Relaxed structures from a DFT study of interstitial B at the coincidence interface of Si-terminated CoSi2(111) with β-Si3N4(0001)

They can include metastable forms and reference structures, such as a clean host or a free molecule. Learned potentials proposed many of the starting structures, and made any amorphous part.

A slab (BCo20N32Si64), relaxed in r2SCAN with the first 26 atoms held:
117
Lattice="7.5171 0 0 -3.7586 6.51 0 0 0 38.84" pbc="T T F"
Si 0.153 2.648 15.513
N -0.004 4.341 15.516
Si -1.548 5.051 15.513
Si 1.383 5.323 15.513
N 2.367 0.247 15.559
N 6.115 1.93 15.559
N 2.783 4.335 15.559
N 0.917 2.176 16.954
N -2.339 4.626 16.954
N 1.41 6.22 16.954
Si 2.268 1.125 17.071
Si 5.404 1.406 17.071
N 3.755 2.171 17.07
Si 3.593 3.981 17.071
Si 0.194 2.171 18.574
Si -1.982 5.254 18.574
Si 1.775 5.597 18.574
Si 3.755 2.171 18.934
Co 1.993 0.845 19.334
Co 5.784 1.308 19.334
Co 3.487 4.359 19.334
Co -0.004 4.341 19.508
Si 7.513 0.001 20.088
Si 3.926 0.006 20.184
Si 1.795 3.105 20.184
Si 5.544 3.401 20.184
B 3.735 0.269 6.213
N -0.039 4.349 6.567
Si -1.738 4.948 6.649
N 2.484 0.255 6.708
N 2.721 4.505 6.721
N 6.121 1.943 6.78
Si 1.364 5.423 6.814
Si -0.023 2.735 7.015
N 3.751 2.245 8.134
Si 3.498 3.978 8.105
Si 2.403 1.217 8.222
Si 5.332 1.531 8.205
N -2.411 4.641 8.214
N 1.002 2.194 8.255
N 1.311 6.339 8.309
N 2.358 0.256 9.668
N 6.135 1.95 9.714
Si 0.182 2.647 9.74
N -0.017 4.347 9.659
N 2.761 4.38 9.675
Si -1.59 5.05 9.668
Si 1.366 5.377 9.715
N 3.754 2.189 11.144
Si 3.549 3.894 11.127
N -2.398 4.606 11.137
Si 2.391 1.156 11.154
Si 5.323 1.503 11.164
N 0.99 2.155 11.171
N 1.377 6.303 11.176
N 2.366 0.228 12.619
N 6.136 1.944 12.632
Si 0.19 2.641 12.623
N -0.007 4.342 12.604
N 2.766 4.357 12.616
Si -1.581 5.027 12.6
Si 1.372 5.365 12.617
Si 2.377 1.158 14.088
Si 5.319 1.484 14.092
N 0.976 2.152 14.077
N 3.754 2.174 14.101
Si 3.567 3.877 14.081
N -2.389 4.593 14.068
N 1.399 6.284 14.079
Si 1.886 1.031 21.672
Si 5.676 1.129 21.671
Si 3.7 4.362 21.671
Si -0.004 4.344 21.768
Co 3.808 0.01 22.446
Co 7.511 0.002 22.446
Co 1.856 3.206 22.443
Co 5.601 3.301 22.446
Si -0.036 2.167 23.227
Si 3.756 2.171 23.22
Si 1.893 5.397 23.227
Si -1.87 5.454 23.228
Si 3.764 0.004 24.758
Si 7.513 0.004 24.757
Si 1.871 3.249 24.756
Si 5.628 3.266 24.758
Co -0.012 2.173 25.517
Co 3.754 2.174 25.517
Co -1.88 5.437 25.517
Co 1.88 5.421 25.515
Si 1.873 1.095 26.286
Si 5.633 1.085 26.286
Si -0.004 4.346 26.288
Si 3.759 4.348 26.286
Si -0.005 2.186 27.821
Si 3.755 2.187 27.823
Si -1.881 5.443 27.821
Si 1.878 5.44 27.819
Co 1.876 1.101 28.587
Co 5.633 1.097 28.587
Co -0.002 4.354 28.588
Co 3.759 4.352 28.587
Si -0.003 0.01 29.377
Si 3.754 0.009 29.374
Si -1.881 3.264 29.376
Si 1.877 3.267 29.375
Si 1.876 1.108 30.889
Si 5.636 1.108 30.889
Si -0.002 4.363 30.89
Si 3.757 4.364 30.889
Co -0.002 0.022 31.665
Co 3.756 0.023 31.661
Co -1.881 3.277 31.662
Co 1.877 3.278 31.662
Si -0.002 2.19 32.32
Si 3.757 2.19 32.317
Si -1.882 5.445 32.318
Si 1.877 5.446 32.319

A slab (BCo20N32Si64), relaxed in r2SCAN with the first 26 atoms held:
117
Lattice="7.5171 0 0 -3.7586 6.51 0 0 0 38.84" pbc="T T F"
Si 0.153 2.648 15.513
N -0.004 4.341 15.516
Si -1.548 5.051 15.513
Si 1.383 5.323 15.513
N 2.367 0.247 15.559
N 6.115 1.93 15.559
N 2.783 4.335 15.559
N 0.917 2.176 16.954
N -2.339 4.626 16.954
N 1.41 6.22 16.954
Si 2.268 1.125 17.071
Si 5.404 1.406 17.071
N 3.755 2.171 17.07
Si 3.593 3.981 17.071
Si 0.194 2.171 18.574
Si -1.982 5.254 18.574
Si 1.775 5.597 18.574
Si 3.755 2.171 18.934
Co 1.993 0.845 19.334
Co 5.784 1.308 19.334
Co 3.487 4.359 19.334
Co -0.004 4.341 19.508
Si 7.513 0.001 20.088
Si 3.926 0.006 20.184
Si 1.795 3.105 20.184
Si 5.544 3.401 20.184
N -0.004 4.341 6.496
N 2.316 0.265 6.724
N 6.125 1.878 6.724
N 2.824 4.37 6.724
Si -0.029 2.67 6.977
Si -1.437 5.198 6.977
Si 1.456 5.154 6.977
Si 2.369 1.163 8.143
Si 5.321 1.474 8.143
Si 3.575 3.875 8.143
N 3.755 2.171 8.185
N 1.012 2.252 8.243
N -2.32 4.505 8.243
N 1.297 6.265 8.243
N 2.315 0.241 9.672
N 6.146 1.888 9.672
Si 0.178 2.627 9.723
N -0.004 4.341 9.678
N 2.804 4.382 9.672
Si -1.579 5.04 9.723
Si 1.39 5.355 9.723
Si 2.382 1.146 11.143
Si 5.329 1.494 11.143
N 3.755 2.171 11.148
Si 3.554 3.872 11.143
N 0.991 2.161 11.164
N -2.389 4.569 11.164
N 1.386 6.292 11.164
N 2.36 0.224 12.618
N 6.138 1.936 12.618
Si 0.192 2.638 12.618
N -0.004 4.341 12.608
N 2.766 4.352 12.618
Si -1.576 5.023 12.618
Si 1.374 5.362 12.617
Si 2.376 1.156 14.087
Si 5.322 1.484 14.086
N 0.976 2.151 14.074
N 3.755 2.171 14.098
Si 3.565 3.872 14.087
N -2.389 4.587 14.074
N 1.403 6.284 14.074
Si 1.888 1.034 21.676
Si 5.673 1.135 21.674
Si 3.698 4.36 21.674
Si -0.005 4.348 21.769
Co 3.808 0.017 22.45
Co 7.51 0.004 22.433
Co 1.857 3.206 22.446
Co 5.596 3.304 22.449
Si -0.038 2.169 23.22
Si 3.754 2.175 23.233
Si 1.894 5.4 23.22
Si -1.872 5.459 23.221
Si 7.51 0.009 24.746
Si 3.762 0.015 24.764
Si 1.871 3.251 24.762
Si 5.621 3.27 24.764
Co -0.016 2.166 25.504
Co 3.751 2.18 25.544
Co 1.889 5.434 25.505
Co -1.894 5.451 25.506
Si -0.007 4.35 26.248
Si 1.865 1.097 26.327
Si 5.635 1.088 26.326
Si 3.756 4.356 26.327
Si -0.01 2.165 27.804
Si 3.751 2.186 27.842
Si 1.892 5.45 27.805
Si -1.903 5.454 27.806
Co -0.007 4.354 28.491
Co 1.866 1.098 28.652
Co 5.634 1.094 28.651
Co 3.754 4.359 28.652
Si 3.749 0.024 29.385
Si 1.883 3.263 29.386
Si 5.621 3.26 29.387
Si -0.007 0.012 29.476
Si -0.007 4.35 30.604
Si 1.87 1.096 30.949
Si 5.632 1.095 30.948
Si 3.752 4.355 30.948
Co -0.007 0.013 31.846
Co -1.802 3.316 31.76
Co 1.788 3.316 31.759
Co -0.008 6.423 31.758
Si 3.752 2.183 32.301
Si -0.006 2.145 32.446
Si -1.92 5.457 32.447
Si 1.905 5.457 32.447
B -0.007 4.352 32.573

A slab (BCo20N32Si64), relaxed in r2SCAN with the first 26 atoms held:
117
Lattice="7.5171 0 0 -3.7586 6.51 0 0 0 38.84" pbc="T T F"
Si 0.153 2.648 15.513
N -0.004 4.341 15.516
Si -1.548 5.051 15.513
Si 1.383 5.323 15.513
N 2.367 0.247 15.559
N 6.115 1.93 15.559
N 2.783 4.335 15.559
N 0.917 2.176 16.954
N -2.339 4.626 16.954
N 1.41 6.22 16.954
Si 2.268 1.125 17.071
Si 5.404 1.406 17.071
N 3.755 2.171 17.07
Si 3.593 3.981 17.071
Si 0.194 2.171 18.574
Si -1.982 5.254 18.574
Si 1.775 5.597 18.574
Si 3.755 2.171 18.934
Co 1.993 0.845 19.334
Co 5.784 1.308 19.334
Co 3.487 4.359 19.334
Co -0.004 4.341 19.508
Si 7.513 0.001 20.088
Si 3.926 0.006 20.184
Si 1.795 3.105 20.184
Si 5.544 3.401 20.184
N -0.004 4.341 6.495
N 2.317 0.265 6.722
N 6.125 1.878 6.722
N 2.823 4.369 6.722
Si -0.029 2.67 6.976
Si -1.438 5.198 6.976
Si 1.456 5.154 6.976
Si 2.369 1.163 8.142
Si 5.32 1.474 8.142
Si 3.575 3.875 8.142
N 3.755 2.171 8.184
N 1.012 2.252 8.242
N -2.321 4.505 8.242
N 1.297 6.265 8.242
N 2.315 0.242 9.671
N 6.146 1.888 9.671
Si 0.178 2.627 9.722
N -0.004 4.341 9.677
N 2.804 4.382 9.671
Si -1.579 5.04 9.722
Si 1.39 5.355 9.722
Si 2.382 1.146 11.142
Si 5.329 1.494 11.142
N 3.755 2.171 11.146
Si 3.554 3.872 11.142
N 0.991 2.161 11.163
N -2.389 4.569 11.163
N 1.386 6.292 11.163
N 2.36 0.224 12.617
N 6.138 1.936 12.617
Si 0.191 2.637 12.617
N -0.004 4.341 12.607
N 2.766 4.352 12.617
Si -1.577 5.023 12.617
Si 1.374 5.361 12.617
Si 2.376 1.156 14.086
Si 5.323 1.484 14.086
N 0.975 2.151 14.074
N 3.755 2.171 14.098
Si 3.565 3.872 14.086
N -2.389 4.588 14.074
N 1.403 6.284 14.073
Si 1.884 1.035 21.677
Si 5.675 1.137 21.675
Si 3.697 4.365 21.678
Si -0.006 4.347 21.767
Co 3.807 0.016 22.438
Co 7.508 0.009 22.448
Co 1.852 3.208 22.445
Co 5.599 3.306 22.448
Si -0.04 2.174 23.239
Si 3.753 2.174 23.213
Si 1.888 5.403 23.221
Si -1.87 5.461 23.221
Si 3.759 0.012 24.748
Si -0.011 0.018 24.765
Si -1.891 3.274 24.764
Si 1.859 3.255 24.762
Co -0.019 2.183 25.543
Co 3.748 2.171 25.505
Co 1.864 5.437 25.506
Co -1.876 5.454 25.507
Si 3.752 4.355 26.244
Si 1.87 1.101 26.328
Si 5.623 1.092 26.327
Si -0.01 4.359 26.333
Si -0.014 2.189 27.837
Si 3.746 2.167 27.809
Si -1.871 5.458 27.807
Si 1.851 5.453 27.805
Co 3.751 4.354 28.489
Co 1.873 1.102 28.652
Co 5.618 1.097 28.652
Co -0.012 4.365 28.654
Si -0.011 0.027 29.384
Si -1.877 3.263 29.389
Si 1.855 3.266 29.387
Si 3.745 0.015 29.48
Si 3.748 4.352 30.603
Si 1.869 1.099 30.95
Si 5.624 1.098 30.95
Si -0.012 4.359 30.95
Co 3.745 0.018 31.849
Co 1.952 3.321 31.76
Co 5.542 3.32 31.761
Co 3.747 6.425 31.756
Si -0.012 2.186 32.304
Si 3.747 2.15 32.446
Si -1.857 5.46 32.449
Si 1.832 5.461 32.45
B 3.746 4.359 32.572
